Relaxed structures: Si0.90625Ge0.09375/Si0.53125Ge0.46875 on Si0.75Ge0.25(001)

Each layer is strained to the substrate's lattice, and an alloy is one quasirandom cell.

A superlattice of the two layers (24 Ge and 72 Si atoms), relaxed in r2SCAN:
96
Lattice="7.7584 0 0 0 7.7584 0 0 0 32.9327" pbc="T T T"
Si 3.879 0.022 0.689
Si 0.004 3.9 0.681
Si 3.877 3.857 0.693
Si 0.002 7.738 0.678
Si 1.938 0.002 2.025
Si 5.821 -0.001 2.032
Si 1.938 3.877 2.035
Si 5.821 3.879 2.032
Si 1.936 1.933 3.38
Si 5.823 1.939 3.385
Si 1.943 5.824 3.372
Si 5.816 5.818 3.387
Si 0.004 1.934 4.732
Si 3.876 1.935 4.733
Si 0.01 5.823 4.725
Si 3.87 5.823 4.732
Si 0.03 3.878 6.063
Si 3.85 3.881 6.071
Si 0.005 7.758 6.085
Si 3.875 7.755 6.094
Si 1.935 3.875 7.449
Ge 5.824 3.901 7.426
Si 5.824 7.738 7.429
Si 1.935 0.003 7.45
Si 1.937 1.939 8.813
Ge 5.82 1.913 8.834
Si 1.914 5.819 8.791
Si 5.844 5.843 8.81
Si 0.028 1.936 10.198
Si 3.85 1.936 10.194
Si 0.004 5.823 10.175
Ge 3.875 5.823 10.169
Si 0.002 3.883 11.535
Si 3.876 3.86 11.546
Si 0.008 7.756 11.542
Si 3.87 0.02 11.555
Si 5.817 0.005 12.889
Si 1.94 3.881 12.89
Si 5.816 3.875 12.89
Si 1.939 7.757 12.9
Si 1.942 1.941 14.24
Si 5.813 1.939 14.249
Si 1.944 5.817 14.241
Si 5.811 5.82 14.24
Si 0.003 1.94 15.57
Si 3.872 1.938 15.61
Si 0.001 5.818 15.573
Si 3.874 5.82 15.603
Ge 0.022 0.003 16.962
Ge 0.02 3.876 16.963
Si 3.857 3.884 16.951
Si 3.857 7.753 16.962
Si 1.97 3.88 18.348
Ge 5.784 3.879 18.367
Si 1.965 7.757 18.357
Ge 5.791 7.757 18.375
Si 1.975 1.943 19.696
Si 1.931 5.814 19.699
Si 5.784 1.943 19.76
Si 5.829 5.814 19.761
Si 3.861 1.941 21.111
Ge 0.017 1.966 21.085
Si 0.018 5.792 21.078
Ge 3.863 5.818 21.123
Si 3.848 0.031 22.486
Si 3.85 3.849 22.486
Si 0.031 3.908 22.483
Ge 0.031 7.726 22.485
Si 1.969 0.001 23.875
Ge 5.787 0.002 23.876
Si 1.945 3.88 23.852
Ge 5.816 3.879 23.853
Ge 1.923 1.945 25.258
Ge 5.837 1.946 25.32
Ge 1.984 5.815 25.256
Ge 5.774 5.814 25.319
Si 0.02 1.94 26.686
Ge 3.86 1.946 26.739
Ge 0.018 5.819 26.683
Si 3.858 5.813 26.737
Ge 0.035 0.031 28.101
Ge 0.035 3.849 28.101
Si 3.846 3.908 28.111
Si 3.847 7.73 28.102
Si 1.967 -0.001 29.508
Si 1.965 3.88 29.511
Ge 5.794 3.88 29.498
Ge 5.792 7.757 29.496
Si 1.98 1.939 30.855
Si 5.782 1.94 30.886
Si 1.92 5.819 30.856
Si 5.842 5.819 30.888
Ge 0.006 1.939 32.227
Si 0.008 5.819 32.241
Ge 3.875 5.818 32.247
Si 3.875 1.94 32.257
